Relaxed point defects in Zn5Se4S (R3m)

Each is one defect in a periodic cell, named by the atoms that it adds and removes. Nearby atoms may have rearranged, and its site needn't be the most stable one. Unless it was free, the lattice is the bulk crystal's, which may come from another functional.

One interstitial Se atom (S7Se29Zn35, charge -2), loosely relaxed in r2SCAN:
71
Lattice="-7.9344 -6.8714 0 1.9836 -10.3071 0 0 -2.2905 16.1998" pbc="T T T"
Zn -5.806 -10.814 0.036
Zn -1.987 -10.286 0.027
Zn -0.543 -6.754 0.014
Zn -1.577 -3.032 0.04
Se -5.953 -5.671 0.539
S -3.768 -11.662 0.715
S 0.083 -11.165 0.721
S -2.295 -8.06 0.726
S 0.008 -4.609 0.668
S -6.034 -8.726 0.767
S 1.335 -7.664 0.762
S -3.28 -4.258 0.768
Zn -6.013 -14.869 2.926
Zn -5.967 -8.091 2.943
Zn -3.92 -4.568 2.93
Zn -3.938 -11.495 3.041
Zn -0.002 -11.417 3.041
Zn -2.031 -8.043 3.044
Zn -0.003 -4.596 2.984
Se -5.957 -5.743 3.842
Se -5.943 -12.59 3.902
Se -1.956 -12.608 3.925
Se -3.984 -9.208 3.921
Se -0.025 -9.153 3.932
Se -1.968 -5.759 3.901
Se -0.032 -2.312 3.901
Zn -3.976 -16.046 6.241
Zn -5.945 -12.597 6.324
Zn -1.988 -12.599 6.341
Zn -3.974 -9.175 6.332
Zn -0.017 -9.169 6.344
Zn -1.98 -5.747 6.32
Zn -0.023 -2.293 6.315
Se -5.948 -17.184 7.168
Se -3.97 -13.764 7.166
Se -5.962 -10.308 7.18
Se -1.994 -10.314 7.206
Se -3.974 -6.88 7.162
Se 0.008 -6.877 7.196
Se -1.982 -3.456 7.183
Zn -5.941 -17.187 9.608
Zn -3.981 -13.764 9.605
Zn -5.947 -10.29 9.619
Zn -1.997 -10.288 9.641
Zn -3.977 -6.866 9.598
Zn 0.008 -6.867 9.64
Zn -1.964 -3.436 9.62
Se -1.969 -14.88 10.43
Se -3.97 -11.475 10.436
Se -0.004 -11.448 10.435
Se -5.951 -14.912 10.472
Se -5.942 -8.011 10.472
Se -1.993 -7.995 10.466
Se 0.025 -4.575 10.473
Zn -5.957 -14.912 12.948
Zn -1.932 -14.864 12.882
Zn -3.973 -11.472 12.891
Zn -0.021 -11.42 12.889
Zn -2.014 -7.977 12.942
Zn 0.045 -4.561 12.944
Zn -5.946 -7.996 12.974
Se -3.899 -15.994 13.706
Se -5.92 -12.646 13.749
Se -1.976 -12.588 13.741
Se -3.975 -9.204 13.716
Se -0.056 -9.145 13.735
Se -1.931 -5.67 13.747
Se -0.032 -2.25 13.707
Zn -3.32 -16.097 16.141
Zn 1.792 -12.073 16.156
Zn -4.369 -9.58 16.178

One interstitial Se atom (S7Se29Zn35, charge -1, atomic moments summing to 0.7 μB), loosely relaxed in r2SCAN:
71
Lattice="-7.9344 -6.8714 0 1.9836 -10.3071 0 0 -2.2905 16.1998" pbc="T T T"
Zn -1.941 -10.179 0.028
Zn -4.315 -6.768 0.062
Se -4.374 -15.533 0.562
S -3.812 -11.463 0.704
S -0.032 -11.463 0.716
S -6.042 -8.355 0.72
S -2.293 -7.94 0.701
S 0.108 -4.614 0.707
S -3.486 -4.461 0.719
S 0.952 -8.262 0.94
Zn -6.024 -14.954 3.026
Zn -3.941 -11.493 3.041
Zn -0.012 -11.463 3.046
Zn -5.964 -8.083 3.013
Zn -1.995 -8.059 3.016
Zn -3.942 -4.602 2.994
Zn 0.012 -4.622 3.039
Se -5.927 -12.65 3.858
Se -1.977 -12.641 3.904
Se -3.972 -9.21 3.901
Se -5.947 -5.775 3.896
Se -1.967 -5.773 3.894
Se -0.017 -2.33 3.891
Se -0.068 -9.229 4.012
Zn -3.949 -16.081 6.308
Zn -5.933 -12.63 6.302
Zn -1.987 -12.633 6.333
Zn -3.959 -9.195 6.328
Zn -1.959 -5.767 6.326
Zn 0.005 -2.313 6.318
Zn -0.034 -9.222 6.408
Se -5.936 -17.212 7.18
Se -3.963 -13.782 7.172
Se -2.011 -10.363 7.222
Se -5.942 -10.34 7.158
Se -3.943 -6.906 7.17
Se 0.025 -6.905 7.181
Se -1.967 -3.466 7.152
Zn -5.93 -17.186 9.616
Zn -3.952 -13.74 9.616
Zn -5.918 -10.293 9.601
Zn -3.955 -6.869 9.608
Zn 0.02 -6.876 9.621
Zn -1.939 -3.417 9.583
Zn -1.989 -10.31 9.652
Se -1.933 -14.868 10.399
Se 0.04 -4.577 10.428
Se -5.928 -14.897 10.451
Se -3.959 -11.461 10.485
Se 0.018 -11.448 10.451
Se -5.928 -8.012 10.464
Se -1.973 -8.011 10.457
Zn -1.897 -14.804 12.831
Zn -5.919 -14.855 12.903
Zn -3.943 -11.408 12.943
Zn 0.022 -11.407 12.905
Zn -5.929 -7.968 12.94
Zn -1.995 -7.977 12.911
Zn 0.053 -4.547 12.872
Se -3.863 -15.941 13.642
Se -5.912 -12.591 13.735
Se 0.003 -9.112 13.714
Se -1.919 -5.673 13.705
Se 0.01 -2.272 13.708
Se -1.94 -12.55 13.753
Se -3.97 -9.123 13.776
Zn -3.372 -15.836 16.048
Zn -0.369 -9.043 16.147
Zn -5.83 -12.795 16.197
Zn -1.679 -5.608 16.169
Zn -0.065 -2.374 16.172

One interstitial Zn atom (S7Se28Zn36, charge +2), relaxed in r2SCAN:
71
Lattice="-7.9344 -6.8714 0 1.9836 -10.3071 0 0 -2.2905 16.1998" pbc="T T T"
Zn -1.969 -10.295 0.049
Zn -5.963 -10.307 0.06
Zn -7.926 -6.876 0.055
Zn -3.97 -6.886 0.061
Zn -0.016 -6.854 0.05
Zn -1.98 -3.415 0.056
Zn -3.971 -13.743 0.23
S -5.957 -14.885 0.701
S -3.959 -11.452 0.7
S 0.004 -11.443 0.71
S -5.949 -8.022 0.71
S -1.979 -8.015 0.714
S -3.963 -4.582 0.702
S -0.005 -4.578 0.708
Zn -5.958 -14.892 3.045
Zn -0.001 -11.451 3.043
Zn -3.965 -11.445 3.047
Zn -5.954 -8.017 3.043
Zn -1.986 -8.011 3.043
Zn -3.967 -4.584 3.049
Zn 0.003 -4.579 3.038
Se -5.946 -12.599 3.858
Se -1.981 -12.602 3.864
Se -3.967 -9.162 3.865
Se 0 -9.163 3.869
Se -5.951 -5.729 3.868
Se -1.977 -5.725 3.863
Se 0.002 -2.294 3.866
Zn -3.965 -16.035 6.294
Zn -5.942 -12.584 6.281
Zn -1.986 -12.583 6.292
Zn -3.954 -9.165 6.289
Zn -0.011 -9.171 6.296
Zn -1.974 -5.736 6.285
Zn -0.013 -2.296 6.287
Se -5.947 -17.184 7.127
Se -3.963 -13.742 7.127
Se -5.948 -10.298 7.134
Se -3.958 -6.877 7.126
Se 0.018 -6.876 7.131
Se -1.99 -3.448 7.139
Se -1.982 -10.31 7.156
Zn -6.045 -17.225 9.519
Zn -3.957 -13.636 9.519
Zn -5.949 -10.483 9.517
Zn -3.874 -6.936 9.512
Zn -0.138 -6.796 9.517
Zn -1.854 -3.349 9.524
Zn -1.983 -10.304 9.568
Se -5.958 -14.872 10.453
Se -1.97 -14.894 10.462
Se -0.024 -11.459 10.486
Se -3.952 -11.428 10.483
Se -5.947 -8.039 10.453
Se -1.958 -8.041 10.48
Se -0.002 -4.586 10.488
Zn -3.97 -16.045 11.307
Zn -3.971 -11.45 12.938
Zn 0.002 -11.446 12.942
Zn -1.985 -8.014 12.938
Zn -6.058 -14.818 13.001
Zn -1.883 -14.828 13.01
Zn -5.949 -8.136 13.004
Zn -0.006 -4.577 12.956
Se -3.967 -16.034 13.75
Se -5.948 -12.566 13.783
Se -1.981 -12.572 13.774
Se -3.941 -9.174 13.784
Se -0.017 -9.17 13.775
Se -1.961 -5.746 13.782
Se -0.022 -2.3 13.78

Zn in place of one S atom (S6Se28Zn36, charge +2), relaxed in r2SCAN:
70
Lattice="-7.9344 -6.8714 0 1.9836 -10.3071 0 0 -2.2905 16.1998" pbc="T T T"
S -0.03 -11.465 0.719
S -3.932 -11.421 0.714
S -5.941 -8.075 0.707
S -2.048 -8.013 0.714
S -3.917 -4.587 0.703
S 0.007 -4.534 0.717
Zn 0.014 -11.48 3.07
Zn -3.931 -11.444 3.067
Zn -5.968 -8.057 3.059
Zn -2.026 -7.982 3.065
Zn -0.038 -4.578 3.065
Zn -3.959 -4.545 3.053
Zn -5.957 -14.885 3.537
Se -5.947 -12.554 3.867
Se -1.976 -12.595 3.892
Se -3.972 -9.165 3.886
Se -0.043 -9.178 3.866
Se -5.918 -5.755 3.859
Se -1.998 -5.719 3.885
Se 0.001 -2.299 3.894
Zn -3.971 -9.16 6.346
Zn -3.957 -16.044 6.351
Zn -5.952 -12.571 6.359
Zn -1.984 -12.6 6.356
Zn -0.023 -9.172 6.357
Zn -1.988 -5.717 6.35
Zn -0.009 -2.287 6.358
Se -3.973 -13.747 7.145
Se 0.003 -6.873 7.142
Se -5.951 -17.175 7.155
Se -5.951 -10.294 7.167
Se -1.993 -10.316 7.168
Se -3.958 -6.877 7.163
Se -1.983 -3.435 7.171
Zn -5.95 -17.178 9.606
Zn -3.976 -13.741 9.591
Zn -5.945 -10.304 9.607
Zn -1.986 -10.31 9.608
Zn -3.964 -6.875 9.604
Zn 0.007 -6.872 9.588
Zn -1.989 -3.43 9.61
Se -5.948 -14.892 10.444
Se -1.988 -14.892 10.433
Se -3.963 -11.46 10.435
Se 0.006 -11.451 10.448
Se -5.948 -8.016 10.442
Se -1.969 -8.018 10.433
Se 0.005 -4.583 10.424
Zn -1.949 -14.88 12.845
Zn -2.001 -7.995 12.846
Zn -0.001 -4.62 12.833
Zn -5.946 -14.833 12.86
Zn -3.965 -11.454 12.856
Zn -0.042 -11.48 12.866
Zn -5.899 -8.047 12.858
Se -3.971 -16.045 13.715
Se -5.943 -12.581 13.734
Se -1.995 -12.612 13.737
Se -3.943 -9.175 13.737
Se 0.021 -9.171 13.725
Se -1.973 -5.727 13.739
Se 0.008 -2.29 13.711
Zn -5.955 -17.188 15.999
Zn -3.568 -15.812 16.071
Zn -0.427 -8.914 16.076
Zn -0.004 -2.75 16.072
Zn -5.914 -12.637 16.156
Zn -1.974 -12.561 16.164
Zn -4.024 -9.163 16.162
Zn -1.965 -5.711 16.18

Zn in place of one S atom (S6Se28Zn36, charge -2), relaxed in r2SCAN:
70
Lattice="-7.9344 -6.8714 0 1.9836 -10.3071 0 0 -2.2905 16.1998" pbc="T T T"
Zn -5.898 -10.379 0.016
Zn -1.946 -10.25 0.003
Zn -4.06 -6.901 0.008
Zn -5.942 -15.13 0.203
Zn 0.005 -6.939 0.517
Zn -3.94 -13.826 0.623
S -0.042 -11.524 0.64
S -3.878 -11.39 0.714
S -5.965 -8.136 0.654
S -2.117 -8.005 0.72
S -3.828 -4.655 0.724
S 0.001 -4.499 0.715
Zn -5.906 -14.175 2.345
Zn -3.94 -11.293 3.029
Zn -0.004 -11.305 2.964
Zn -1.953 -7.98 3.038
Zn -5.979 -7.879 2.974
Zn -3.976 -4.585 3.049
Zn -0.011 -4.434 3.03
Se 0.132 -9.006 3.729
Se -4.073 -15.893 3.78
Se -1.967 -12.531 3.837
Se -5.935 -12.361 3.941
Se -3.981 -9.022 3.898
Se -1.951 -5.666 3.896
Se -0.021 -2.163 3.876
Zn 0.019 -9.153 6.139
Zn -3.974 -16.023 6.193
Zn -1.992 -12.567 6.268
Zn -3.967 -9.13 6.322
Zn -1.966 -5.71 6.323
Zn -0.005 -2.254 6.305
Zn -5.942 -12.572 6.355
Se -5.95 -17.146 7.133
Se -1.96 -10.28 7.117
Se 0.014 -6.9 7.128
Se -3.954 -13.743 7.151
Se -5.95 -10.272 7.182
Se -3.97 -6.839 7.155
Se -1.989 -3.412 7.158
Zn -5.954 -17.194 9.583
Zn -3.975 -13.782 9.605
Zn -5.959 -10.313 9.627
Zn -1.988 -10.334 9.571
Zn -0.004 -6.972 9.566
Zn -3.971 -6.883 9.604
Zn -2.007 -3.45 9.614
Se -0.008 -4.669 10.342
Se -3.968 -11.485 10.435
Se -0.005 -11.467 10.437
Se -5.945 -14.931 10.481
Se -1.996 -14.915 10.487
Se -1.993 -8.063 10.452
Se -5.951 -8.023 10.452
Zn -0.015 -4.768 12.785
Zn -3.977 -11.516 12.913
Zn 0.01 -11.471 12.929
Zn -1.941 -8.136 12.946
Zn -5.985 -8.035 12.941
Zn -5.947 -15.026 12.972
Zn -2.07 -14.989 12.976
Se -0.011 -2.494 13.516
Se -5.948 -12.692 13.72
Se -1.98 -12.655 13.726
Se -3.987 -9.224 13.727
Se -2.005 -5.819 13.709
Se -3.999 -16.127 13.919
Se 0.009 -9.239 13.87
Zn -0.025 -2.484 15.996
Zn -1.967 -5.751 16.191

Zn in place of one S atom (S6Se28Zn36, charge -4), relaxed in r2SCAN:
70
Lattice="-7.9344 -6.8714 0 1.9836 -10.3071 0 0 -2.2905 16.1998" pbc="T T T"
Zn -1.995 -3.454 0.015
Zn -5.899 -10.347 0.057
Zn -1.958 -10.221 0.054
Zn -4.033 -6.889 0.06
Zn 0.156 -6.911 0.517
Zn -4.095 -13.802 0.565
Zn 1.913 -10.178 0.588
S -0.119 -11.545 0.724
S -3.885 -11.36 0.73
S -5.926 -8.118 0.717
S -2.066 -7.972 0.722
S -3.866 -4.639 0.717
S -0.003 -4.461 0.718
Zn -5.956 -14.892 1.918
Zn -4.033 -11.454 3.047
Zn -0.068 -11.405 3.044
Zn -1.951 -8.071 3.037
Zn -5.928 -7.951 3.031
Zn -3.983 -4.665 3.031
Zn 0.081 -4.554 3.036
Se -5.95 -12.671 3.847
Se 0.062 -9.136 3.841
Se -4.021 -15.996 3.852
Se -2.011 -12.637 3.878
Se -3.971 -9.159 3.918
Se -1.941 -5.736 3.869
Se -0.006 -2.251 3.871
Zn -3.948 -16.04 6.223
Zn -5.955 -12.551 6.22
Zn -0.05 -9.19 6.214
Zn -2.017 -12.617 6.289
Zn -3.968 -9.154 6.326
Zn -1.952 -5.734 6.282
Zn 0.01 -2.253 6.282
Se -5.953 -17.157 7.148
Se 0.021 -6.895 7.131
Se -1.969 -3.428 7.127
Se -3.99 -13.747 7.156
Se -5.953 -10.284 7.184
Se -2.005 -10.34 7.184
Se -3.946 -6.859 7.154
Zn -5.951 -17.168 9.585
Zn -3.98 -13.743 9.59
Zn -5.954 -10.293 9.623
Zn -1.998 -10.323 9.621
Zn -3.983 -6.851 9.586
Zn -0.001 -6.896 9.56
Zn -1.958 -3.418 9.57
Se -1.957 -14.857 10.396
Se 0.008 -11.452 10.444
Se -5.949 -8.002 10.449
Se -2.005 -8.015 10.395
Se 0.007 -4.614 10.403
Se -5.951 -14.888 10.452
Se -3.976 -11.465 10.481
Zn -1.971 -14.874 12.875
Zn -2.013 -8.028 12.876
Zn 0.023 -4.589 12.882
Zn -5.948 -14.969 12.958
Zn -3.967 -11.463 12.973
Zn 0.064 -11.414 12.951
Zn -6.014 -7.984 12.954
Se -3.893 -16.004 13.714
Se -5.938 -12.644 13.75
Se -1.945 -12.58 13.745
Se -4.006 -9.162 13.748
Se -0.067 -9.127 13.709
Se -1.971 -5.729 13.712
Se 0.004 -2.359 13.721
Zn -5.922 -17.214 15.699

Zn in place of one S atom (S6Se28Zn36, charge +1, atomic moments summing to 0.5 μB), loosely relaxed in r2SCAN:
70
Lattice="-7.9344 -6.8714 0 1.9836 -10.3071 0 0 -2.2905 16.1998" pbc="T T T"
Zn -0.204 -6.821 0.025
Zn -5.971 -14.811 0.522
S -3.936 -11.504 0.679
S 0.008 -11.422 0.69
S -5.908 -8.099 0.691
S -2.096 -8.041 0.702
S -3.831 -4.597 0.696
S 0.007 -4.551 0.692
Zn -3.933 -11.453 3.012
Zn 0.018 -11.469 3.029
Zn -5.963 -8.057 3.03
Zn -2.036 -7.994 3.026
Zn -3.941 -4.564 3.028
Zn -0.035 -4.571 3.018
Zn -5.962 -14.879 3.358
Se -5.948 -12.56 3.849
Se -5.925 -5.749 3.84
Se -1.969 -12.599 3.868
Se -3.976 -9.179 3.875
Se -0.037 -9.171 3.853
Se -1.982 -5.73 3.881
Se 0 -2.296 3.88
Zn -3.963 -16.04 6.325
Zn -5.952 -12.585 6.334
Zn -1.985 -12.593 6.327
Zn -3.976 -9.167 6.325
Zn -0.014 -9.162 6.334
Zn -1.982 -5.716 6.333
Zn -0.014 -2.288 6.332
Se -5.952 -17.174 7.139
Se -3.97 -13.746 7.135
Se -3.961 -6.878 7.141
Se 0.004 -6.872 7.143
Se -5.957 -10.302 7.151
Se -1.99 -10.309 7.155
Se -1.988 -3.432 7.161
Zn -5.959 -17.168 9.594
Zn -3.983 -13.735 9.591
Zn -5.953 -10.3 9.599
Zn -1.988 -10.301 9.605
Zn -3.974 -6.862 9.588
Zn -0.006 -6.868 9.596
Zn -1.991 -3.424 9.61
Se -5.957 -14.885 10.441
Se -1.993 -14.881 10.425
Se -3.969 -11.451 10.429
Se 0.001 -11.444 10.444
Se -5.955 -8.008 10.424
Se -1.989 -8.009 10.43
Se 0.001 -4.576 10.43
Zn -5.98 -14.868 12.882
Zn -1.993 -14.867 12.859
Zn -3.979 -11.445 12.868
Zn -0.042 -11.412 12.884
Zn -5.935 -8.001 12.861
Zn -1.993 -7.99 12.869
Zn -0.008 -4.569 12.863
Se -3.978 -16.028 13.723
Se -5.958 -12.583 13.718
Se -1.993 -12.592 13.72
Se -3.971 -9.154 13.71
Se -1.987 -5.699 13.714
Se -0.006 -2.252 13.713
Se -0.018 -9.139 13.752
Zn -3.684 -16.027 16.136
Zn -3.995 -9.156 16.147
Zn 0.07 -2.657 16.071
Zn -5.915 -12.677 16.156
Zn -1.993 -12.581 16.159
Zn -1.914 -5.693 16.157

Zn in place of one S atom (S6Se28Zn36, charge -3, atomic moments summing to 0.5 μB), relaxed in r2SCAN:
70
Lattice="-7.9344 -6.8714 0 1.9836 -10.3071 0 0 -2.2905 16.1998" pbc="T T T"
Zn -5.882 -10.37 0.022
Zn -1.951 -10.217 0.031
Zn -4.034 -6.866 0.012
Zn -5.814 -14.803 0.139
Zn 0.052 -6.88 0.449
Zn -5.95 -17.133 0.554
S -0.105 -11.528 0.717
S -3.859 -11.397 0.669
S -5.896 -8.138 0.704
S -2.097 -7.976 0.724
S -3.842 -4.604 0.663
S 0.006 -4.458 0.707
Zn -6.371 -15.286 2.361
Zn -4.062 -11.544 2.984
Zn -0.119 -11.526 3.028
Zn -2.086 -8.076 3.034
Zn -5.958 -8.002 3.02
Zn -4.04 -4.669 2.977
Zn 0.041 -4.6 3.022
Se -4.076 -16.026 3.809
Se -5.995 -12.777 3.767
Se -2.001 -5.757 3.846
Se -2.067 -12.692 3.882
Se -0.156 -9.266 3.937
Se -4.043 -9.246 3.905
Se -0.036 -2.293 3.857
Zn -3.955 -16.038 6.206
Zn -5.958 -12.597 6.161
Zn -2.016 -12.63 6.305
Zn -3.985 -9.186 6.324
Zn -0.034 -9.184 6.341
Zn -1.985 -5.747 6.272
Zn 0.003 -2.278 6.274
Se -5.939 -17.177 7.149
Se -4.001 -13.757 7.141
Se -3.966 -6.886 7.14
Se 0.008 -6.876 7.137
Se -1.97 -3.44 7.124
Se -5.97 -10.33 7.152
Se -2.01 -10.349 7.2
Zn -5.933 -17.151 9.598
Zn -3.974 -13.729 9.584
Zn -5.944 -10.291 9.597
Zn -1.974 -10.297 9.641
Zn -3.97 -6.851 9.589
Zn 0.007 -6.841 9.584
Zn -1.927 -3.377 9.566
Se -5.949 -14.866 10.449
Se -1.93 -14.836 10.351
Se -5.94 -8.004 10.45
Se -1.978 -7.991 10.424
Se -3.96 -11.448 10.465
Se 0.032 -11.423 10.477
Se 0.02 -4.56 10.451
Zn -1.872 -14.792 12.807
Zn -5.932 -14.896 12.945
Zn -3.937 -11.422 12.945
Zn -1.927 -7.993 12.904
Zn 0.05 -4.456 12.947
Zn 0.1 -11.36 12.977
Zn -5.966 -7.952 12.951
Se -3.815 -15.922 13.586
Se -5.916 -12.581 13.737
Se -1.915 -12.536 13.732
Se -3.952 -9.12 13.729
Se -1.928 -5.677 13.701
Se 0.014 -9.092 13.807
Se 0.047 -2.231 13.866
Zn -3.833 -15.997 16.155
Zn -1.953 -5.712 16.188

Zn in place of one Se atom (S7Se27Zn36, charge +2), relaxed in r2SCAN:
70
Lattice="-7.9344 -6.8714 0 1.9836 -10.3071 0 0 -2.2905 16.1998" pbc="T T T"
Zn -3.989 -13.761 0.047
Zn -1.987 -10.265 0.042
Zn -3.941 -6.869 0.048
Zn 0.033 -6.879 0.05
Zn 1.949 -10.324 0.056
Zn -2.004 -3.407 0.052
Zn -5.955 -10.307 0.487
S -5.946 -14.908 0.71
S -3.964 -11.452 0.695
S -0.023 -11.446 0.705
S -5.95 -8.017 0.698
S -1.966 -7.998 0.706
S -3.97 -4.581 0.691
S -0.006 -4.579 0.702
Zn -3.974 -4.582 3.036
Zn -5.954 -14.888 3.057
Zn -3.957 -11.465 3.074
Zn -0.003 -11.445 3.051
Zn -5.948 -7.995 3.075
Zn -1.986 -8.018 3.052
Zn -0.021 -4.59 3.076
Se -5.953 -12.598 3.877
Se -1.973 -12.608 3.87
Se -3.968 -9.169 3.87
Se 0.002 -9.162 3.874
Se -5.948 -5.718 3.879
Se -1.996 -5.733 3.874
Se 0.005 -2.29 3.863
Zn -3.965 -16.04 6.319
Zn -5.948 -12.603 6.325
Zn -1.977 -12.602 6.313
Zn -3.97 -9.158 6.316
Zn -0.005 -9.166 6.316
Zn -1.991 -5.731 6.317
Zn -0.002 -2.291 6.305
Se -5.949 -17.185 7.143
Se -3.957 -13.749 7.14
Se -5.95 -10.308 7.141
Se -0.001 -6.878 7.144
Se -1.984 -10.316 7.15
Se -3.964 -6.877 7.153
Se -1.975 -3.441 7.153
Zn -5.952 -17.237 9.556
Zn -3.918 -13.779 9.553
Zn -5.938 -10.25 9.555
Zn -1.934 -10.295 9.563
Zn -3.965 -6.871 9.573
Zn -0.044 -6.907 9.559
Zn -2.03 -3.403 9.566
Se -5.944 -14.891 10.406
Se -3.967 -11.47 10.411
Se 0.023 -4.591 10.425
Se -1.965 -14.902 10.461
Se 0.011 -11.456 10.477
Se -5.943 -8.003 10.45
Se -1.996 -8.033 10.451
Zn -5.971 -12.574 12.414
Zn -5.945 -15.133 12.814
Zn -3.72 -11.321 12.812
Zn -0.315 -4.415 12.815
Zn -1.992 -14.887 12.889
Zn 0.026 -11.428 12.921
Zn -5.942 -8.002 12.872
Zn -2.001 -8.036 12.877
Se -3.961 -16.023 13.772
Se -1.964 -12.602 13.763
Se -3.993 -9.162 13.771
Se -0.005 -9.128 13.771
Se -2.007 -5.77 13.777
Se 0.034 -2.272 13.779

Zn in place of one Se atom (S7Se27Zn36, charge -2), relaxed in r2SCAN:
70
Lattice="-7.9344 -6.8714 0 1.9836 -10.3071 0 0 -2.2905 16.1998" pbc="T T T"
Zn -3.969 -13.735 0.021
Zn -5.955 -10.292 0.04
Zn -2.022 -10.301 0.009
Zn 1.962 -10.296 0.004
Zn -0.009 -6.88 0.016
S -5.95 -14.885 0.713
S -3.982 -11.453 0.742
S -0.03 -11.458 0.665
S -5.95 -7.994 0.657
S -2.01 -8.005 0.688
S -3.957 -4.573 0.693
S 0 -4.594 0.697
Zn -0.052 -11.448 3.014
Zn -5.974 -7.979 2.982
Zn -2.065 -7.979 3.035
Zn -3.989 -4.572 3.045
Zn -0.009 -4.615 3.046
Zn -5.963 -14.913 3.075
Zn -3.999 -11.452 3.099
Se -0.017 -2.291 3.735
Se -0.089 -9.146 3.761
Se -5.97 -12.622 3.92
Se -2.01 -12.607 3.906
Se -4.019 -9.147 3.899
Se -5.945 -5.736 3.871
Se -2 -5.703 3.907
Zn -7.59 -8.529 6.097
Zn -0.09 -9.44 6.215
Zn -6.055 -6.488 6.344
Zn -2.066 -12.773 6.42
Zn -5.931 -12.697 6.44
Zn -4.038 -9.174 6.407
Zn -1.845 -5.516 6.413
Se -4.035 -14.087 7.126
Se -6.039 -10.342 7.136
Se -0.04 -6.958 7.13
Se -1.808 -3.175 7.105
Se -2.157 -10.444 7.162
Se -3.79 -6.852 7.181
Zn 1.71 -10.061 7.457
Zn -3.983 -13.782 9.55
Zn -1.93 -3.34 9.542
Zn -5.936 -10.282 9.569
Zn -1.933 -10.333 9.592
Zn -3.925 -6.865 9.615
Zn 0.054 -6.884 9.563
Zn -5.776 -17.069 9.678
Se -1.931 -14.852 10.415
Se -3.948 -11.472 10.426
Se -1.929 -8.031 10.449
Se 0.015 -4.573 10.434
Se 0.062 -11.411 10.515
Se -5.923 -14.794 10.622
Se -5.85 -8.039 10.553
Zn -1.972 -14.872 12.853
Zn -3.974 -11.452 12.858
Zn -0.029 -11.457 12.906
Zn -1.949 -8.008 12.876
Zn -0.001 -4.558 12.868
Zn -5.937 -14.833 13.01
Zn -5.911 -8.028 12.955
Se -1.973 -5.718 13.732
Se -3.935 -16.026 13.772
Se -2.008 -12.605 13.76
Se -5.952 -12.538 13.8
Se -3.913 -9.171 13.758
Se 0.014 -9.164 13.774
Se 0.001 -2.279 13.755
Zn -3.966 -9.147 16.193
Zn -1.982 -5.726 16.191

Zn in place of one Se atom (S7Se27Zn36, charge -4), loosely relaxed in r2SCAN:
70
Lattice="-7.9344 -6.8714 0 1.9836 -10.3071 0 0 -2.2905 16.1998" pbc="T T T"
Zn -3.959 -13.732 0.012
Zn -5.943 -10.286 0.041
Zn -7.905 -6.853 0.029
Zn 0.016 -6.87 0.009
Zn -3.951 -6.848 0.018
Zn -1.91 -3.382 0.004
Zn -1.977 -10.305 0.066
S -3.89 -4.52 0.62
S -5.929 -14.875 0.713
S -3.964 -11.455 0.742
S 0.035 -11.425 0.737
S -5.923 -7.998 0.718
S -1.97 -8.007 0.691
S 0.028 -4.585 0.71
Zn -1.894 -8.03 3.045
Zn -3.852 -4.487 2.951
Zn -5.928 -14.919 3.075
Zn -3.926 -11.435 3.097
Zn 0.126 -11.367 3.105
Zn -5.967 -7.966 3.086
Zn 0.071 -4.458 3.065
Se -5.786 -5.621 3.743
Se -1.917 -5.693 3.839
Se -5.907 -12.601 3.892
Se -1.897 -12.538 3.897
Se -3.945 -9.13 3.89
Se 0.04 -9.117 3.989
Se 0.054 -2.25 4.007
Zn -3.931 -15.993 6.301
Zn -1.986 -5.768 6.289
Zn -5.822 -17.197 6.415
Zn -5.883 -12.691 6.356
Zn -1.93 -12.478 6.377
Zn -4.079 -9.155 6.359
Zn 0.148 -9.199 6.918
Zn -0.077 -2.231 6.985
Se -3.858 -13.706 7.177
Se -5.94 -10.439 7.2
Se -2.09 -10.233 7.219
Se -3.913 -6.89 7.16
Se -0.002 -6.761 7.207
Se -2.116 -3.559 7.236
Zn 1.554 -10.571 8.697
Zn -4.075 -13.811 9.619
Zn -2.067 -10.373 9.644
Zn -5.965 -10.262 9.63
Zn -4.051 -6.951 9.603
Zn 0.041 -6.871 9.646
Zn -2.105 -3.477 9.669
Se -5.997 -15.057 10.366
Se -6.101 -7.971 10.367
Se -2.002 -8.036 10.449
Se -2.069 -14.961 10.508
Se -4.041 -11.513 10.514
Se -0.076 -11.499 10.472
Se -0.035 -4.571 10.483
Zn -5.952 -14.877 12.768
Zn -5.934 -8.02 12.769
Zn -2.016 -14.915 12.934
Zn -3.98 -11.464 12.942
Zn -0.026 -11.471 12.89
Zn -1.977 -8.039 12.883
Zn 0.009 -4.552 12.907
Se -3.967 -9.16 13.748
Se 0.021 -9.17 13.739
Se -1.964 -5.73 13.738
Se -3.998 -16.055 13.752
Se -5.961 -12.613 13.773
Se -1.995 -12.627 13.797
Se 0.015 -2.27 13.759
